Relaxed surfaces of RbCs2Al2Se3As (Pnma)

Miller indices refer to the conventional cell with roughly a = 7.9 Å, b = 11.7 Å, c = 12.8 Å. A slab's termination, or an adsorbate's site, needn't be the most stable one. Unless it was free, the lattice is the bulk crystal's, which may come from another functional.

A (101) slab (16 Al, 8 As, 16 Cs, 8 Rb and 24 Se atoms), relaxed in r2SCAN+rVV10:
72
Lattice="11.8046 0 0 0 14.978 0 0 0 28.9328" pbc="T T F"
Cs 0.804 2.796 8.402
Cs 5.098 2.796 8.402
Rb 2.951 11.705 8.849
Se 2.951 14.954 9.116
Cs 6.632 9.765 9.197
Cs 11.075 9.765 9.197
As 8.853 12.78 9.155
Se 6.576 6.024 9.507
Se 11.131 6.024 9.507
Se 2.951 8.19 9.595
Rb 8.853 3.379 9.867
As 2.951 4.502 10.48
Al 1.499 6.379 10.5
Al 4.403 6.379 10.5
Se 6.588 0.826 10.927
Se 11.119 0.826 10.927
Al 7.427 13.459 10.927
Al 10.279 13.459 10.927
Al 1.502 14.761 11.123
Al 4.4 14.761 11.123
Se 0.672 12.426 11.293
Se 5.23 12.426 11.293
As 8.853 8.695 11.622
Al 7.404 6.819 11.683
Al 10.303 6.819 11.683
Rb 2.951 9.97 12.486
Se 8.853 5.063 12.716
Se 0.685 7.131 12.721
Se 5.217 7.131 12.721
As 2.951 0.501 12.851
Se 8.853 13.269 12.981
Cs 0.841 3.35 13.109
Cs 5.062 3.35 13.109
Rb 8.853 1.643 13.519
Cs 6.718 10.26 14
Cs 10.989 10.26 14
Cs 0.816 13.703 14.933
Cs 5.087 13.703 14.933
Rb 2.951 7.342 15.414
Cs 6.743 5.634 15.824
Cs 10.964 5.634 15.824
Se 2.951 10.694 15.952
As 8.853 8.484 16.082
Se 6.588 1.854 16.212
Se 11.119 1.854 16.212
Se 2.951 3.921 16.217
Rb 8.853 13.993 16.447
Al 1.502 2.165 17.25
Al 4.4 2.165 17.25
As 2.951 0.29 17.311
Se 6.575 11.536 17.64
Se 11.132 11.536 17.64
Al 7.404 9.202 17.81
Al 10.303 9.202 17.81
Se 0.686 8.158 18.006
Se 5.217 8.158 18.006
Al 1.525 10.504 18.006
Al 4.377 10.504 18.006
Al 7.402 2.605 18.433
Al 10.305 2.605 18.433
As 8.853 4.482 18.453
Rb 2.951 5.606 19.066
Se 8.853 0.795 19.338
Se 0.674 2.96 19.426
Se 5.229 2.96 19.426
Cs 0.73 14.198 19.735
Cs 5.172 14.198 19.735
Se 8.853 9.009 19.817
As 2.951 11.182 19.778
Rb 8.853 12.257 20.083
Cs 6.706 6.189 20.53
Cs 11.001 6.189 20.53

A (111) slab (16 Al, 8 As, 16 Cs, 8 Rb and 24 Se atoms), relaxed in r2SCAN+rVV10 with the first 22 atoms held:
72
Lattice="14.2187 0 0 4.4182 14.3115 0 0 0 28.078" pbc="T T F"
As 11.867 5.388 12.125
Cs 3.063 9.369 12.706
Al 13.644 6.798 12.784
Se 9.768 8.84 12.848
Se 15.865 5.819 12.983
Cs 8.826 12.382 13.247
Al 11.434 0.588 13.273
Cs 8.566 5.223 13.254
Rb 12.637 10.877 13.676
Se 15.746 12.505 13.89
As 9.658 1.939 14.045
As 5.524 11.556 14.034
Se 13.656 0.99 14.188
Rb 2.545 2.618 14.402
Cs 6.357 1.113 14.831
Cs 6.617 8.272 14.824
Al 17.967 12.907 14.805
Se 13.537 7.676 15.095
Se 5.415 4.655 15.23
Al 15.758 6.697 15.294
Cs 12.119 4.126 15.372
As 3.315 8.107 15.953
As 5.511 0.846 8.035
Rb 6.064 4.415 7.996
Cs 10.652 11.536 8.586
Se 2.741 3.875 8.895
Cs 10.597 4.148 9.159
Al 3.842 1.896 9.256
Cs 16.019 7.161 9.345
Se 10.037 7.788 9.314
Se 3.612 10.231 9.326
Al 5.754 9.681 9.936
As 7.63 11.027 10.042
Al 6.246 0.959 10.317
Rb 15.01 11.899 10.421
Se 7.652 2.926 10.697
Se 11.291 0.827 10.819
Al 8.435 8.891 10.762
Se 6.323 7.529 10.862
Cs 5.082 13.34 10.946
Cs 14.311 3.031 11.214
Al 11.288 7.586 11.342
Se 13.492 8.743 11.276
Se 12.035 13.637 11.46
Se 4.072 1.297 11.589
Al 9.079 1.309 11.837
Rb 4.691 4.715 11.851
Rb 10.492 8.78 16.228
Al 6.104 12.186 16.241
Se 11.11 12.198 16.489
Se 7.566 14.17 16.618
Al 3.895 5.909 16.736
Se 1.69 4.752 16.802
Cs 15.09 10.465 16.864
Cs 10.101 0.156 17.133
Se 8.859 5.966 17.216
Al 6.748 4.604 17.316
Se 18.11 12.668 17.259
Se 7.53 10.57 17.381
Rb 14.391 1.597 17.657
Al 8.937 12.536 17.761
As 7.553 2.469 18.036
Al 9.429 3.815 18.142
Cs 13.382 6.334 18.733
Se 11.571 3.264 18.752
Se 5.146 5.707 18.764
Al 11.341 11.599 18.822
Cs 4.585 9.347 18.919
Se 12.442 9.62 19.183
Cs 4.53 1.959 19.492
As 9.672 12.649 20.043
Rb 9.118 9.081 20.082

A (001) slab (8 Al, 4 As, 8 Cs, 4 Rb and 12 Se atoms), relaxed in r2SCAN+rVV10:
36
Lattice="7.926 0 0 0 11.8046 0 0 0 28.4432" pbc="T T F"
Rb 4.98 8.853 8.525
As 0.606 2.951 8.821
Cs 3.278 0.74 9.381
Cs 3.278 5.162 9.381
Se 6.805 6.527 9.758
Se 6.805 11.18 9.758
Al 7.566 1.532 10.447
Al 7.566 4.371 10.447
Se 2.125 8.853 10.476
Se 5.757 2.951 11.446
Al 0.359 7.406 11.508
Al 0.359 10.301 11.508
Se 1.111 0.696 12.295
Se 1.111 5.206 12.295
Cs 4.53 6.713 12.823
Cs 4.53 10.994 12.823
As 7.284 8.853 13.09
Rb 3.293 2.951 13.955
Rb 7.256 2.951 14.488
As 3.321 8.853 15.354
Cs 0.567 6.713 15.621
Cs 0.567 10.994 15.621
Se 5.074 0.696 16.148
Se 5.074 5.206 16.148
Al 4.322 7.406 16.935
Al 4.322 10.301 16.935
Se 1.794 2.951 16.997
Al 3.603 1.532 17.996
Al 3.603 4.371 17.996
Se 6.088 8.853 17.967
Se 2.842 6.527 18.685
Se 2.842 11.18 18.685
Cs 7.241 0.74 19.062
Cs 7.241 5.162 19.062
As 4.569 2.951 19.622
Rb 1.017 8.853 19.918

A (011) slab (16 Al, 8 As, 16 Cs, 8 Rb and 24 Se atoms), relaxed in r2SCAN+rVV10:
72
Lattice="7.926 0 0 0 17.3456 0 0 0 34.1179" pbc="T T F"
Rb 3.01 7.889 8.54
Rb 0.953 16.561 8.54
Se 2.52 2.095 8.902
Se 1.443 10.768 8.902
Cs 7.049 2.668 10.025
Cs 4.84 11.341 10.025
Al 2.866 3.728 10.453
Se 1.557 5.74 10.545
Al 1.097 12.401 10.453
Se 2.406 14.413 10.545
Se 4.95 7.862 11.361
Se 6.939 16.534 11.361
As 4.559 3.895 12.026
As 7.33 12.567 12.026
Cs 3.476 0.406 12.107
Al 3.504 6.022 12.066
Cs 0.487 9.079 12.107
Al 0.459 14.695 12.066
As 0.67 2.315 13.406
Cs 7.237 5.609 13.407
As 3.293 10.988 13.406
Cs 4.652 14.281 13.407
Al 7.625 0.162 13.473
Al 4.264 8.835 13.473
Se 2.838 6.943 14.211
Se 1.125 15.615 14.211
Se 5.815 0.419 15.177
Se 6.074 9.092 15.177
Cs 3.386 3.431 15.324
Cs 0.577 12.104 15.324
Al 7.581 2.137 15.551
Al 4.308 10.81 15.551
Se 6.833 4.148 16.709
Se 5.056 12.82 16.709
Rb 0.645 7.307 16.862
Rb 3.318 15.979 16.862
Rb 4.608 6.844 17.256
Rb 7.281 15.516 17.256
Se 1.093 1.33 17.409
Se 2.87 10.003 17.409
Al 0.345 3.34 18.567
Al 3.618 12.013 18.567
Cs 4.54 2.046 18.794
Cs 7.349 10.719 18.794
Se 2.111 5.058 18.941
Se 1.852 13.731 18.941
Se 6.801 7.207 19.906
Se 5.088 15.88 19.906
Al 0.301 5.315 20.645
Al 3.662 13.988 20.645
As 7.256 3.162 20.712
Cs 3.274 8.542 20.711
As 4.633 11.835 20.712
Cs 0.689 17.214 20.711
Cs 4.45 5.071 22.011
Cs 7.439 13.744 22.011
As 3.367 1.583 22.092
Al 7.467 8.128 22.052
As 0.596 10.256 22.092
Al 4.422 16.801 22.052
Se 0.987 6.289 22.757
Se 2.976 14.961 22.757
Se 5.52 8.41 23.573
Se 6.369 17.082 23.573
Al 5.06 1.749 23.665
Al 6.829 10.422 23.665
Cs 0.877 2.809 24.093
Cs 3.086 11.482 24.093
Se 5.406 3.382 25.216
Se 6.483 12.055 25.216
Rb 6.973 6.261 25.578
Rb 4.916 14.934 25.578

A (111) slab (16 Al, 8 As, 16 Cs, 8 Rb and 24 Se atoms), relaxed in r2SCAN+rVV10 with the first 30 atoms held:
72
Lattice="14.2187 0 0 4.4182 14.3115 0 0 0 29.3872" pbc="T T F"
Al 3.748 1.621 12.537
Cs 10.775 4.139 12.563
Cs 11.035 11.298 12.557
Se 3.736 10.702 12.828
Se 9.833 7.681 12.962
Al 5.957 9.723 13.027
Cs 2.319 7.152 13.105
As 7.734 11.132 13.685
Al 6.138 0.884 13.962
Rb 14.846 11.816 14.034
Se 7.624 2.853 14.167
Se 11.237 0.772 14.369
Al 8.347 8.985 14.452
Se 6.155 7.803 14.61
Cs 14.328 3.042 14.682
Cs 5.272 13.479 14.705
Se 13.446 8.718 14.777
Al 11.254 7.536 14.935
Se 3.945 1.437 15.019
Se 11.977 13.668 15.22
Al 9.045 1.326 15.425
Rb 4.754 4.704 15.354
As 11.867 5.388 15.702
Cs 3.063 9.369 16.282
Al 13.644 6.798 16.36
Se 9.768 8.84 16.425
Se 15.865 5.819 16.559
Al 11.434 0.588 16.85
Cs 8.566 5.223 16.83
Cs 8.826 12.382 16.824
Rb 13.489 0.553 7.45
Se 1.283 3.041 8.566
Cs 3.517 5.886 8.725
Se 11.495 2.627 9.142
Se 17.894 11.913 9.144
Al 13.457 3.7 9.634
Al 15.745 10.956 9.705
As 16.134 8.667 9.805
Cs 7.201 12.452 10.413
Al 3.892 9.833 10.524
Se 14.039 12.183 10.587
Se 6.014 8.785 10.719
Cs 8.661 1.197 10.865
Cs 12.887 8.215 10.942
Al 1.633 3.399 10.999
Rb 16.945 14.244 11.36
As 14.076 4.933 11.519
As 5.497 0.263 11.743
Se 1.474 1.157 11.887
Se 3.808 4.012 11.873
Rb 6.968 5.793 12.056
Rb 12.633 10.727 17.331
Se 13.709 1.053 17.5
Se 15.792 12.509 17.514
As 9.686 1.946 17.644
As 5.525 11.587 17.869
Rb 2.656 2.276 18.027
Cs 6.714 8.306 18.446
Al 17.967 13.122 18.388
Cs 6.521 1.012 18.523
Se 13.587 7.736 18.668
Se 5.562 4.338 18.8
Al 15.708 6.688 18.863
Cs 12.4 4.069 18.974
As 3.467 7.854 19.582
Al 3.856 5.565 19.682
Al 6.144 12.821 19.753
Se 1.706 4.607 20.243
Se 8.105 13.894 20.245
Cs 16.084 10.634 20.662
Se 18.318 13.48 20.821
Rb 1.694 1.656 21.937

A (101) slab (24 Al, 12 As, 24 Cs, 12 Rb and 36 Se atoms), relaxed in r2SCAN+rVV10 with the first 42 atoms held:
108
Lattice="11.8046 0 0 0 14.978 0 0 0 35.6581" pbc="T T F"
Rb 8.853 1.703 13.545
Cs 6.713 10.24 14.017
Cs 10.993 10.24 14.017
Cs 0.811 13.722 14.915
Cs 5.091 13.722 14.915
Rb 2.951 7.282 15.388
Cs 6.713 5.661 15.832
Cs 10.993 5.661 15.832
Se 2.951 10.642 15.774
As 8.853 8.477 16.141
Se 6.584 1.851 16.225
Se 11.123 1.851 16.225
Se 2.951 3.908 16.244
Rb 8.853 14.036 16.566
Al 1.512 2.131 17.246
Al 4.39 2.131 17.246
As 2.951 0.261 17.308
Se 6.584 11.564 17.612
Se 11.123 11.564 17.612
Al 7.414 9.244 17.849
Al 10.293 9.244 17.849
Al 1.512 10.524 17.809
Al 4.39 10.524 17.809
Se 0.682 8.204 18.046
Se 5.221 8.204 18.046
Al 7.414 2.659 18.412
Al 10.293 2.659 18.412
As 8.853 4.53 18.35
Rb 2.951 5.732 19.092
Se 8.853 0.883 19.414
Se 0.682 2.939 19.433
Se 5.221 2.939 19.433
As 2.951 11.291 19.517
Cs 0.811 14.107 19.826
Cs 5.091 14.107 19.826
Se 8.853 9.126 19.884
Rb 8.853 12.487 20.27
Cs 6.713 6.046 20.743
Cs 10.993 6.046 20.743
Cs 0.811 9.528 21.641
Cs 5.091 9.528 21.641
Rb 2.951 3.087 22.113
Cs 0.799 2.792 8.399
Cs 5.104 2.792 8.399
Rb 2.951 11.718 8.848
Se 2.951 14.962 9.115
Cs 6.637 9.784 9.206
Cs 11.07 9.784 9.206
As 8.853 12.79 9.188
Se 6.583 6.028 9.499
Se 11.124 6.028 9.499
Se 2.951 8.173 9.544
Rb 8.853 3.383 9.875
As 2.951 4.5 10.473
Al 1.499 6.377 10.478
Al 4.403 6.377 10.478
Se 6.589 0.841 10.944
Se 11.118 0.841 10.944
Al 7.429 13.473 10.959
Al 10.278 13.473 10.959
Al 1.502 14.775 11.125
Al 4.401 14.775 11.125
Se 0.674 12.439 11.305
Se 5.228 12.439 11.305
As 8.853 8.702 11.63
Al 7.403 6.826 11.677
Al 10.304 6.826 11.677
Rb 2.951 9.95 12.407
Se 8.853 5.08 12.722
Se 0.694 7.138 12.701
Se 5.208 7.138 12.701
As 2.951 0.525 12.849
Se 8.853 13.298 13.016
Cs 0.847 3.366 13.114
Cs 5.056 3.366 13.114
Cs 6.749 1.425 22.544
Cs 10.958 1.425 22.544
Se 2.951 6.47 22.642
As 8.853 4.265 22.809
Se 2.951 14.688 22.936
Se 6.596 12.631 22.957
Se 11.111 12.631 22.957
Rb 8.853 9.819 23.251
As 2.951 11.067 24.029
Al 1.501 12.942 23.981
Al 4.402 12.942 23.981
Se 6.576 7.329 24.353
Se 11.131 7.329 24.353
Al 7.404 4.994 24.533
Al 10.303 4.994 24.533
Se 0.687 3.949 24.715
Se 5.216 3.949 24.715
Al 1.527 6.296 24.699
Al 4.375 6.296 24.699
As 8.853 0.29 25.185
Al 7.401 13.391 25.18
Al 10.305 13.391 25.18
Rb 2.951 1.408 25.783
Se 8.853 11.595 26.114
Se 0.681 13.74 26.159
Se 5.221 13.74 26.159
Se 8.853 4.807 26.543
As 2.951 6.978 26.47
Cs 0.735 9.984 26.452
Cs 5.167 9.984 26.452
Rb 8.853 8.051 26.81
Cs 6.701 1.999 27.259
Cs 11.006 1.999 27.259
